Relaxed structures: Fm-3m Au(111) on I4/mmm TiAl3(101)

5 cells of Au(111) on 2 of TiAl3(101), with [1-21] along [11-1]; the film is strained by +1.7% and −4.1% in the plane and +1.6% along its normal. The learned potential PET-MAD placed the film on the substrate, for up to three pairs of terminations. DFT then relaxed up to 6 Å on each side of the interface, with the rest of the substrate held and the rest of the film rigid, and the same atoms of each slab alone.

The slab of I4/mmm TiAl3(101) alone (24 Al and 8 Ti atoms), relaxed in r2SCAN+rVV10:
32
Lattice="-1.9078 4.6806 0 -5.7234 -4.6806 0 0 0 25.92" pbc="T T F"
Al -3.819 -1.14 6.556
Al -1.911 3.541 6.556
Al -5.726 -2.82 7.298
Al -3.818 1.861 7.298
Ti -5.726 0.008 8.135
Ti -1.91 0.008 8.135
Al -3.818 -1.953 9.064
Al -1.91 2.728 9.064
Al -5.725 -3.905 9.905
Al -3.817 0.776 9.905
Al -5.726 -1.157 10.767
Al -1.91 -1.157 10.767
Ti -3.816 -3.111 11.63
Ti -1.908 1.57 11.63
Al -3.816 -0.381 12.501
Al -1.908 4.299 12.501
Al -5.723 -2.333 13.372
Al -3.816 2.348 13.372
Al -5.72 0.405 14.247
Al -1.904 0.404 14.247
Ti -3.813 -1.55 15.119
Ti -1.905 3.131 15.119
Al -5.727 -3.505 16.007
Al -3.819 1.176 16.007
Al -5.721 -0.758 16.877
Al -1.905 -0.758 16.877
Al -3.816 -2.723 17.791
Al -1.908 1.957 17.791
Ti -3.815 -0.01 18.656
Ti -1.907 4.67 18.656
Al -5.721 -1.864 19.421
Al -3.813 2.816 19.421

The strained slab of Fm-3m Au(111) alone (25 Au atoms), relaxed in r2SCAN+rVV10:
25
Lattice="-1.9078 4.6806 0 -5.7234 -4.6806 0 0 0 23.04" pbc="T T F"
Au -6.134 -2.869 6.672
Au -3.463 -1.932 6.672
Au -5.752 -0.06 6.671
Au -3.082 0.877 6.672
Au -2.7 3.685 6.672
Au -5.482 -4.386 9.121
Au -5.1 -1.578 9.121
Au -2.43 -0.641 9.121
Au -4.719 1.23 9.121
Au -2.048 2.167 9.122
Au -4.453 -3.105 11.521
Au -6.742 -1.233 11.521
Au -4.072 -0.297 11.521
Au -1.401 0.639 11.521
Au -3.69 2.511 11.521
Au -6.106 -2.784 13.934
Au -3.435 -1.848 13.934
Au -5.725 0.024 13.934
Au -3.054 0.96 13.934
Au -2.672 3.768 13.934
Au -5.465 -4.336 16.41
Au -5.084 -1.527 16.41
Au -2.413 -0.591 16.41
Au -4.702 1.281 16.41
Au -2.031 2.217 16.41

The interface (24 Al, 25 Au and 8 Ti atoms), relaxed in r2SCAN+rVV10:
57
Lattice="-1.9078 4.6806 0 -5.7234 -4.6806 0 0 0 38.4" pbc="T T F"
Al -5.724 -4.346 6.919
Al -3.817 0.334 6.919
Ti -5.725 -1.523 7.708
Ti -1.91 -1.524 7.708
Al -5.723 1.221 8.53
Al -1.908 1.221 8.53
Al -3.816 -0.765 9.464
Al -1.908 3.915 9.464
Al -5.726 -2.712 10.303
Al -3.818 1.968 10.303
Ti -5.724 0.017 11.182
Ti -1.908 0.017 11.182
Al -3.816 -1.937 12.04
Al -1.908 2.744 12.04
Al -5.723 -3.888 12.911
Al -3.816 0.792 12.911
Al -5.723 -1.159 13.782
Al -1.908 -1.159 13.782
Ti -3.813 -3.111 14.656
Ti -1.909 1.569 14.666
Al -3.816 -0.388 15.528
Al -1.913 4.292 15.523
Al -5.718 -2.335 16.402
Al -3.824 2.342 16.419
Al -5.735 0.376 17.274
Al -1.894 0.369 17.294
Ti -3.838 -1.538 18.132
Ti -1.894 3.148 18.104
Al -3.818 1.169 18.987
Al -5.722 -3.462 19.05
Al -1.884 -0.739 19.945
Al -5.744 -0.635 19.976
Au -2.027 2.013 20.616
Au -3.708 -2.747 20.677
Au -3.623 -0.03 21.676
Au -0.168 0.102 21.692
Au -5.772 -1.755 22.272
Au -4.338 2.275 23.249
Au -1.946 0.408 23.965
Au -4.913 -3.44 24.228
Au -4.531 -0.473 24.317
Au -1.848 3.151 24.269
Au -3.99 -2.063 26.578
Au -6.28 -0.19 26.578
Au -3.609 0.746 26.578
Au -0.938 1.682 26.578
Au -3.227 3.554 26.578
Au -5.644 -1.742 28.99
Au -2.973 -0.806 28.99
Au -0.302 0.13 28.99
Au -5.262 1.066 28.99
Au -2.591 2.003 28.99
Au -5.003 -3.293 31.466
Au -4.621 -0.485 31.466
Au -1.95 0.451 31.466
Au -4.239 2.324 31.466
Au -1.569 3.26 31.466

The slab of I4/mmm TiAl3(101) alone (24 Al and 8 Ti atoms), relaxed in r2SCAN+rVV10:
32
Lattice="-1.9078 4.6806 0 -5.7234 -4.6806 0 0 0 25.92" pbc="T T F"
Al -5.724 -4.346 6.555
Al -3.817 0.334 6.555
Ti -5.725 -1.523 7.344
Ti -1.91 -1.524 7.344
Al -5.723 1.221 8.166
Al -1.908 1.221 8.166
Al -3.816 -0.765 9.1
Al -1.908 3.915 9.1
Al -5.726 -2.712 9.939
Al -3.818 1.968 9.939
Ti -5.724 0.017 10.819
Ti -1.908 0.017 10.819
Al -3.816 -1.937 11.676
Al -1.908 2.744 11.676
Al -5.723 -3.888 12.547
Al -3.816 0.792 12.547
Al -5.723 -1.159 13.418
Al -1.908 -1.159 13.418
Ti -3.814 -3.102 14.294
Ti -1.907 1.579 14.294
Al -3.816 -0.376 15.166
Al -1.909 4.304 15.166
Al -5.722 -2.296 16.044
Al -3.814 2.385 16.044
Al -5.721 0.425 16.874
Al -1.906 0.425 16.874
Ti -3.816 -1.539 17.817
Ti -1.908 3.141 17.817
Al -5.726 -3.397 18.667
Al -3.818 1.284 18.667
Al -5.725 -0.385 19.387
Al -1.91 -0.385 19.387
